Relaxed structures: amorphous Sb40As20Sn10Te30

A learned potential made each cell by melting and quenching, and DFT then relaxed it at 0 K.

A cell of the glass, with its volume free (20 As, 40 Sb, 10 Sn and 30 Te atoms), relaxed in r2SCAN+rVV10:
100
Lattice="14.6701 0 0 0 14.6701 0 0 0 14.6701" pbc="T T T"
Sb 1.534 10.561 0.01
Sb 14.545 6.285 0.099
Te 5.179 4.839 0.446
Sb 3.222 8.259 0.455
Te 1.174 3.219 0.772
As 10.879 7.727 0.785
Te 6.359 0.077 1.421
Sb 2.861 14.157 1.441
Te 8.272 10.847 1.453
Te 0.072 13.484 1.597
Sn 12.422 9.966 1.719
Sn 13.314 1.326 1.753
Te 10.067 3.561 2.121
Te 10.893 14.22 2.134
Sb 7.404 6.956 2.249
Te 3.639 11.482 2.36
Sb 3.07 5.353 2.753
Sb 10.173 6.403 3.021
Sn 6.968 2.927 3.106
Sb 13.437 5.772 3.122
Te 0.508 9.151 3.119
Sb 1.477 2.156 3.429
Sb 7.83 13.594 3.644
Sb 7.863 9.381 3.817
As 3.96 3.048 4.06
Sb 12.082 3.284 4.129
Te 4.547 7.391 4.091
Te 10.754 9.237 4.27
Sb 12.153 12.754 4.335
Sb 5.619 11.896 4.61
Sb 0.933 4.818 4.731
Sb 4.053 14.316 4.673
Sb 13.588 7.967 5.147
Sn 2.666 9.489 5.108
As 7.266 1.084 5.183
Te 7.394 5.048 5.307
Te 1.51 13.217 5.283
As 9.595 1.704 5.561
Te 9.866 12.305 5.979
Te 13.094 0.134 6.056
Te 11.344 5.18 6.261
As 3.325 3.594 6.472
Te 1.361 7.352 6.745
Sn 5.022 6.126 6.763
Te 13.733 10.786 6.862
Te 6.271 8.763 7.004
Sb 9.08 3.752 7.212
As 4.489 14.397 7.286
Sb 10.54 0.053 7.481
Sb 14.232 3.521 7.548
As 1.773 1.978 7.68
Sb 9.775 8.362 7.692
As 3.285 11.332 7.69
Sn 6.534 12.451 7.728
Sb 5.415 2.25 7.843
As 2.211 13.578 7.844
Sb 12.55 8.715 8.536
Sb 1.131 9.992 8.64
As 12.245 2.292 8.887
Te 7.724 0.141 9.038
As 8.927 10.608 8.95
Te 6.496 4.967 9.531
Te 0.043 5.398 9.646
Sb 3.279 7.051 9.632
As 13.589 0.422 9.714
Sb 5.486 8.937 9.67
As 4.726 11.519 9.702
Sb 11.469 11.106 9.779
Sb 3.336 1.788 9.931
Sb 9.533 6.882 10.25
Te 0.402 11.975 10.662
As 11.807 3.638 10.948
Sb 11.391 14.183 10.964
Sn 8.483 3.496 11.095
Sn 5.655 14.241 11.14
Sb 8.075 9.275 11.208
Sb 1.234 8.065 11.404
As 11.846 7.503 11.582
As 2.905 3.797 11.707
Sb 4.786 5.702 11.732
Sb 0.332 1.478 11.767
As 14.077 3.989 11.771
Sb 2.588 10.675 11.985
Sb 10.748 9.87 12.28
As 10.985 1.786 12.441
Te 7.705 12.536 12.445
Te 6.571 1.93 12.716
Sb 13.239 13.164 13.055
Te 3.379 13.593 13.312
As 2.203 6.498 13.366
Te 5.268 9.137 13.378
Te 8.541 5.171 13.518
As 13.03 1.133 13.651
Sb 11.422 5.807 13.664
Te 13.938 9.017 13.934
Sb 3.81 2.618 14.039
Sn 8.558 0.194 14.124
Te 11.023 12.008 14.42
Sb 8.378 8.353 14.55
Sn 5.697 11.905 14.59

A cell of the glass, with its volume free (20 As, 40 Sb, 10 Sn and 30 Te atoms), relaxed in r2SCAN+rVV10:
100
Lattice="14.7023 0 0 0 14.7023 0 0 0 14.7023" pbc="T T T"
Te 6.713 2.95 0.166
Sb 0.135 2.679 0.495
Te 11.906 2.964 0.657
Sb 13.709 6.761 0.654
Te 6.833 8.566 0.651
Sn 12.933 13.035 0.955
Sb 11.813 10.282 1.246
Sn 3.503 12.005 1.186
Te 1.613 9.428 1.352
Te 3.229 2.552 1.477
As 5.469 13.998 1.747
As 0.471 14.377 1.739
Sb 5.54 6.256 1.847
As 8.478 12.225 2.232
Sb 9.906 7.378 2.521
Sb 7.575 1.551 2.729
Sb 0.415 4.655 2.729
Sb 6.637 10.33 2.968
Te 11.371 14.425 3.071
As 10.411 11.197 3.376
As 1.373 12.798 3.431
Sb 3.787 0.553 3.461
Sb 9.963 3.021 3.626
Sb 12.607 7.394 3.626
Sb 14.203 10.85 3.601
As 4.446 7.86 3.739
Sb 13.742 1.36 3.947
As 12.672 4.738 3.897
Sb 1.819 7.119 4.025
Te 8.547 5.424 4.242
Sb 5.582 2.734 4.385
Sb 7.979 13.741 4.421
Sb 8.9 9.223 4.452
Te 1.481 3.075 4.832
As 5.573 12.665 4.937
Sb 3.265 10.462 5.282
As 0.348 14.132 5.279
Sb 12.794 12.681 5.509
Sb 0.698 9.241 5.692
Sb 5.231 6.547 5.966
Sb 10.22 2.021 6.434
Te 12.081 8.097 6.416
As 12.969 1.91 6.45
Sb 13.359 4.557 6.518
Sb 2.47 5.693 6.529
Te 9.314 12.506 6.633
Te 6.853 1.769 6.726
Sn 9.826 6.425 6.709
Sn 6.809 11.11 6.932
Sb 4.696 14.357 6.903
Te 2.446 12.338 7.239
Sb 4.487 8.92 7.509
As 10.913 4.255 7.741
Te 13.574 11.409 8.051
Sn 0.411 0.827 8.173
Te 3.33 2.693 8.291
Te 2.009 7.856 8.454
Sn 10.9 10.124 8.527
Sn 6.514 4.562 8.75
Te 8.264 7.769 8.665
Te 6.001 13.013 9.087
Te 10.811 0.288 9.443
Sb 13.304 13.733 9.734
Sn 3.585 11.417 9.874
Te 14.125 2.739 10.077
Sb 1.936 4.36 10.233
Sb 9.676 12.411 10.232
As 4.153 1.193 10.349
Sb 8.867 5.477 10.387
As 4.54 5.692 10.362
Te 1.908 13.811 10.426
Te 6.646 2.333 10.676
Te 12.515 8.85 10.678
Sb 5.285 8.116 10.983
Te 7.61 10.323 11.093
Te 1.484 8.395 11.933
As 2.951 2.609 12.03
As 12.702 5.165 12.06
Sb 11.82 11.718 12.088
Sb 10.241 8.305 12.279
Sn 0.657 0.996 12.443
As 9.648 3.013 12.454
Te 7.386 14.212 12.531
Sn 5.222 4.28 12.56
As 12.103 2.873 12.73
Te 7.445 6.407 12.688
Te 4.355 11.664 13.053
Te 0.17 12.244 13.304
Sb 0.368 5.034 13.388
Te 11.702 14.295 13.424
Sb 3.831 8.635 13.515
Sb 7.195 11.538 13.618
As 11.458 6.407 13.814
As 10.142 10.525 13.864
Sb 14.411 9.259 13.972
Sb 9.207 0.94 14.208
Sb 4.78 0.749 14.365
Sb 9.349 4.767 14.492
As 1.902 13.825 14.546
Te 3.512 5.837 14.597

A cell of the glass, with its volume free (20 As, 40 Sb, 10 Sn and 30 Te atoms), relaxed in r2SCAN+rVV10:
100
Lattice="14.6411 0 0 0 14.6411 0 0 0 14.6411" pbc="T T T"
Te 8.021 7.391 0.159
Te 4.278 4.288 0.335
Sn 14.152 6.259 0.554
As 3.735 8.452 0.689
Te 0.186 2.64 0.815
Sb 1.563 10.088 0.811
Sn 7.112 10.119 0.93
Te 11.273 5.381 0.978
Te 13.868 13.192 1.034
Te 5.399 14.433 0.969
Te 10.143 10.938 1.364
Sb 2.58 6.194 1.637
Sb 9.443 14.223 1.817
Sb 12.647 0.99 1.86
Sn 1.793 14.534 1.865
Sn 6.948 4.313 2.024
As 7.101 12.929 2.302
Te 14.347 8.607 2.368
As 5.123 9.226 2.597
Te 9.06 2.222 2.712
Sb 10.319 7.366 2.747
Te 2.687 11.796 2.813
Sb 13.572 4.655 2.988
As 5.828 6.975 3.203
Sb 12.579 11.338 3.254
Sb 4.568 0.393 3.621
As 3.683 6.146 4.066
Te 5.199 3.104 4.154
As 8.833 5.684 4.171
Te 0.36 0.265 4.52
As 12.451 6.78 4.482
Te 8.18 10.054 4.597
As 6.718 13.772 4.582
Sb 2.512 8.481 4.699
Te 11.258 13.454 4.706
Sb 11.623 2.848 4.824
Sn 0.612 11.966 4.92
Te 1.102 4.171 4.982
Sb 7.238 7.501 5.515
Sb 5.447 11.382 5.493
Sb 11.733 9.386 5.56
As 10.794 5.307 5.659
Sn 7.506 1.922 5.81
Sn 2.782 0.626 6.22
Sb 0.546 6.93 6.217
Sb 13.871 2.791 6.664
Te 4.399 8.7 6.77
Te 2.889 12.431 6.84
Te 14.115 9.608 7.047
Sb 11.56 12.114 7.2
Te 10.52 1.879 7.362
Te 6.887 4.541 7.402
Sb 8.874 13.177 7.393
Sb 9.819 7.866 7.62
Te 5.593 0.388 7.738
Sb 7.25 10.759 7.709
Sb 2.634 5.801 8.042
Sb 4.39 3.035 8.2
Te 13.081 5.082 8.245
Sn 9.67 4.682 8.375
Te 13.358 14.05 8.539
Te 1.575 1.56 8.868
Sb 12.096 8.152 9.419
As 1.889 8.981 9.592
Sb 0.583 12.162 9.558
Sb 7.779 1.378 9.7
As 3.787 7.419 9.828
Te 8.205 8.25 9.958
Te 5.545 11.618 9.985
Sb 2.863 13.959 10.046
Sb 0.703 5.132 10.14
Te 9.363 13.735 10.102
Sb 12.31 2.746 10.387
As 11.61 10.613 10.387
As 9.671 3.055 10.672
As 0.103 7.708 10.855
Sb 4.454 3.251 11.119
Sb 6.624 5.151 11.104
Sb 10.411 6.575 11.252
As 2.986 6.158 11.845
As 2.507 9.884 11.834
Sb 6.003 0.915 11.923
Sn 5.351 9.472 11.972
Sb 9.424 10.418 12.033
Te 12.826 0.449 12.334
Te 12.735 4.795 12.331
Sn 7.117 12.58 12.354
Sb 0.651 11.832 12.476
Sb 0.612 1.99 12.643
Sb 12.968 10.088 12.624
Sb 8.715 4.185 12.88
As 1.539 7.88 12.945
Te 2.547 14.61 12.915
Sb 5.281 6.504 13.27
Sb 10.543 8.213 13.632
Sb 11.184 12.17 13.661
As 9.109 0.229 13.844
As 7.384 2.056 13.917
As 5.294 11.254 13.942
Sb 11.184 1.955 14.187

A cell of the glass, with its volume free (20 As, 40 Sb, 10 Sn and 30 Te atoms), relaxed in r2SCAN+rVV10:
100
Lattice="14.6748 0 0 0 14.6748 0 0 0 14.6748" pbc="T T T"
As 12.602 7.456 0.001
As 10.959 10.575 0.181
As 9.197 12.238 0.438
Te 3.398 4.678 0.742
Sb 5.259 7.601 0.675
Te 0.114 6.372 0.88
As 8.498 1.09 1.014
Sb 2.717 13.224 1.076
Sn 5.724 10.431 1.466
As 9.574 8.431 1.778
Te 1.512 0.954 1.909
As 7.377 3.096 1.87
Sn 11.042 14.394 1.874
Te 10.651 4.355 2.104
Sb 0.871 8.895 2.131
Sb 4.732 2.523 2.182
Te 12.315 11.712 2.187
Te 5.333 13.483 2.221
Sb 13.251 3.442 2.481
Sb 7.18 6.627 2.6
As 8.138 10.157 2.699
Sb 3.403 7.787 3.035
Te 1.366 12.07 3.305
Te 12.904 0.926 3.699
As 4.458 10.092 3.838
Te 8.784 13.82 3.842
Sb 11.046 8.299 3.925
Te 5.459 4.877 4.103
Sn 8.029 2.143 4.389
Sn 10.114 11.09 4.457
Sb 6.698 8.762 4.573
Te 1.739 4.416 4.659
Sb 14.161 6.171 4.659
Te 5.379 1.187 5.242
Sb 3.258 12.822 5.428
Sb 10.622 4.256 5.773
Te 1.376 7.978 5.806
Sb 9.228 6.853 5.911
Te 1.642 0.467 6.041
Te 12.037 12.63 6.003
Sb 10.584 0.505 6.077
Sn 4.927 6.931 6.259
Sb 7.023 13.224 6.306
Sb 14.499 10.226 6.363
Sb 14.165 2.838 6.737
As 7.207 3.945 6.753
Te 8.201 10.606 6.94
Sb 2.967 4.969 7.235
Sb 12.871 5.392 7.21
As 1.96 11.499 7.353
Sb 4.927 2.784 7.687
As 7.121 6.194 7.664
Sb 4.003 9.624 7.755
As 12.542 1.116 7.88
Te 10.711 8.07 7.971
Sb 14.285 13.722 8.067
Te 4.77 13.519 8.231
Te 9.404 3.452 8.273
Sb 8.813 14.379 8.287
Sb 10.409 11.96 8.676
Sb 1.887 0.553 8.997
As 0.908 3.063 9.033
Sn 0.716 6.664 9.107
Te 13.733 9.38 9.089
Sb 5.874 11.17 9.434
Te 5.058 5.119 9.818
As 2.567 8.678 9.803
Sn 11.485 1.251 10.403
Sb 9.584 6.517 10.378
Sb 1.203 10.961 10.409
Te 12.539 13.128 10.426
Sb 6.88 2.68 10.88
Te 11.917 4.957 10.9
Te 6.699 8.364 10.875
Sb 4.455 1.124 11.219
Sb 14.043 2.479 11.232
Sb 3.03 3.721 11.345
Sb 9.195 11.313 11.354
Te 4.141 11.427 11.745
Te 8.387 0.343 11.906
Sb 4.107 8.517 12.015
Te 1.038 6.271 12.066
Sb 10.356 8.821 12.113
Te 0.766 0.156 12.207
Sb 13.462 8.082 12.181
Sb 14.519 10.673 12.994
As 4.62 4.996 13.08
As 10.791 12.549 13.19
Te 8.613 5.532 13.269
As 6.327 3.267 13.496
Sb 9.911 2.114 13.637
Sn 7.845 8.293 13.582
Sb 7.072 11.498 13.64
As 4.627 1.43 13.938
Sn 11.485 5.081 13.911
As 12.132 0.759 14.104
Sb 1.479 2.278 14.095
Sn 6.613 14.357 14.317
As 13.414 2.857 14.468
Te 2.127 9.857 14.473

A cell of the glass, with its volume free (20 As, 40 Sb, 10 Sn and 30 Te atoms), relaxed in r2SCAN+rVV10:
100
Lattice="14.6774 0 0 0 14.6774 0 0 0 14.6774" pbc="T T T"
Sb 13.072 12.095 0.335
As 4.592 6.148 0.444
Te 12.224 1.078 0.554
As 2.806 7.83 0.644
Sb 10.521 8.812 0.555
Sb 1.789 0.199 0.667
Sb 5.872 2.126 0.726
Sb 0.023 2.46 0.841
As 7.3 12.743 0.931
Sb 14.531 9.646 0.958
As 9.351 14.086 1.103
Sn 10.042 3.071 1.774
Sb 5.405 14.29 2.14
Sb 6.752 8.607 2.165
Sb 3.959 9.693 2.268
Sb 14.382 13.678 2.294
Te 11.215 11.923 2.544
Sb 9.059 6.515 2.709
Sb 4.088 4.941 2.772
Te 7.798 11.115 2.938
Te 7.353 4.279 2.953
Te 1.292 5.739 3.083
Te 2.726 1.319 3.174
As 9.336 0.652 3.265
Te 13.454 8.572 3.383
Te 1.525 11.749 3.388
Te 11.849 4.618 3.555
Sn 0.106 2.981 3.751
Sb 6.871 1.013 4.175
As 5.212 6.858 4.295
Sb 10.691 9.194 4.269
As 12.679 0.95 4.54
As 3.418 8.513 4.633
As 4.994 12.322 4.603
Sn 10.789 13.654 4.957
Sn 2.66 13.749 5.288
Sb 10.952 2.732 5.59
Te 7.583 9.144 5.609
Sb 0.432 10.019 5.754
As 4.503 5.214 6.006
Sn 0.427 5.632 6.017
Sb 11.624 7.07 6.144
Te 6.801 13.54 6.063
Sb 4.923 10.176 6.247
Sb 14.353 0.256 6.497
Te 3.785 2.1 6.517
Sb 13.046 11.956 6.514
As 10.598 10.815 6.574
Sb 9.185 5.624 6.689
Sb 1.087 2.795 6.992
As 2.785 6.403 7.244
As 12.434 3.543 7.69
Te 2.284 11.329 7.683
Te 10.053 0.231 7.797
Te 7.227 2.994 7.854
As 10.66 8.776 7.945
Te 14.403 8.154 8.002
Sb 7.968 7.78 8.175
Sb 5.904 5.41 8.259
Sb 4.23 14.576 8.353
Sb 12.59 1.051 8.724
Sb 3.213 4.502 9.195
Sb 10.301 4.475 9.16
Sn 2.407 8.807 9.18
Te 13.171 12.174 9.298
Sn 9.845 12.337 9.464
As 7.176 13.141 9.513
Te 1.801 0.574 9.65
Sb 14.405 5.428 9.862
Sb 5.546 1.929 10.002
Sb 12.23 8.998 10.096
Te 5.159 9.704 10.419
Sn 1.309 12.505 10.35
As 7.794 0.593 10.59
Sb 11.82 6.218 10.901
Te 9.357 9.532 11.016
Te 8.102 6.441 11.175
Sb 3.491 6.33 11.474
Te 0.911 9.614 11.636
Sb 6.379 11.929 11.736
Te 0.112 3.258 11.795
As 0.891 6.838 11.82
As 3.932 13.102 11.932
Sb 12.344 0.777 12.223
Te 6.978 4.053 12.222
Te 10.402 13.356 12.228
Sn 9.552 2.745 12.284
Te 14.625 13.83 12.739
Sb 4.527 0.956 12.842
As 7.006 14.598 12.839
Sn 3.549 9.271 12.969
Sb 3.233 4.364 13.609
Sb 8.918 10.692 13.57
Te 12.845 8.19 13.844
Sb 0.41 5.012 14.021
Te 6.68 8.926 14.018
Te 11.021 4.613 14.098
Te 3.322 11.886 14.178
Sb 8.916 6.516 14.424
As 8.273 1.351 14.46

A cell of the glass, with its volume free (20 As, 40 Sb, 10 Sn and 30 Te atoms), relaxed in r2SCAN+rVV10:
100
Lattice="14.7202 0 0 0 14.7202 0 0 0 14.7202" pbc="T T T"
Sn 4.941 8.39 0.356
Te 7.988 0.268 0.745
Te 6.602 10.897 0.914
Sb 0.901 10.997 0.863
Te 10.882 11.201 1.116
Te 3.093 13.126 1.249
Sb 0.978 6.961 1.34
Sn 4.623 4.888 1.409
Sb 0.537 1.253 1.554
As 11.081 2.006 1.617
Sb 13.065 13.985 1.644
Sb 13.411 3.474 1.859
Sb 4.794 1.141 2.223
Te 11.328 6.334 2.224
As 2.463 9.102 2.159
As 8.184 4.021 2.459
Sb 12.687 8.892 2.461
Sn 8.267 6.966 2.578
Sb 8.741 10.55 2.81
Sb 4.647 11.455 2.942
Sb 2.09 3.987 2.99
Te 5.158 7.293 3.066
Sb 14.216 11.797 3.277
As 9.767 2.581 3.65
As 5.945 13.779 3.592
Sb 8.606 13.369 3.71
Sb 6.015 3.236 3.854
As 1.011 0.741 4.104
As 14.484 7.558 4.104
As 1.369 9.423 4.334
Sb 1.935 13.004 4.271
As 3.15 1.934 4.37
As 13.207 2.799 4.454
Sb 11.161 4.42 5.027
Te 11.882 13.821 5.011
Te 10.767 9.271 5.188
Sb 0.445 4.41 5.351
Te 7.991 6.104 5.37
Te 6.574 10.047 5.381
As 7.132 1.664 5.866
Sn 3.498 8.276 5.936
Sb 5.558 14.22 6.187
Sb 12.981 7.73 6.388
Sb 7.897 12.435 6.413
Sb 13.803 0.448 6.794
Sb 8.516 8.445 6.85
As 1.76 2.655 6.911
Sn 9.862 0.312 6.965
Sb 14.084 10.354 6.963
Sb 11.401 11.695 7.101
Te 1.137 13.286 7.179
Sb 3.484 4.557 7.453
Te 10.74 3.001 7.57
Te 1.334 6.954 7.554
Te 3.417 10.624 7.876
Te 6.031 2.708 8.015
Te 5.851 7.04 8.212
Sn 8.161 4.759 8.257
Te 12.034 14.076 8.855
Sb 14.347 4.171 9.085
Sb 5.94 10.451 9.178
Te 10.876 6.843 9.388
As 7.87 14.03 9.438
As 14.26 9.787 9.549
Te 9.873 10.428 9.643
Sn 2.124 8.783 9.704
Sb 0.086 1.455 9.766
As 3.39 4.018 10.126
Sb 2.949 1.398 10.161
Te 5.52 13.082 10.201
Sb 14.581 12.297 10.28
As 4.447 7.32 10.394
As 9.633 12.852 10.73
Sb 11.94 4.456 10.789
Sn 8.365 7.601 10.929
As 1.327 5.092 10.951
Te 8.051 4.625 11.252
Sb 7.394 1.15 11.382
Sn 11.972 8.848 11.468
As 5.37 9.286 11.546
Te 2.382 12.334 11.756
Te 10.127 1.272 12.139
Sb 5.324 5.056 12.127
Te 13.674 1.702 12.402
Sb 2.835 9.711 12.527
Te 12.793 11.912 12.592
Te 13.167 6.084 12.771
As 8.498 12.13 12.802
Sb 2.736 1.423 13.041
Sb 6.442 13.811 13.183
Sb 0.923 3.702 13.279
Te 9.731 8.399 13.421
Te 5.21 2.59 13.79
Te 2.895 6.18 14.036
Sn 10.619 5.756 14.146
Sb 14.665 13.442 14.059
Sb 10.24 13.69 14.169
Te 6.863 6.243 14.439
Sb 13.952 8.737 14.615
Sb 9.108 2.964 14.671
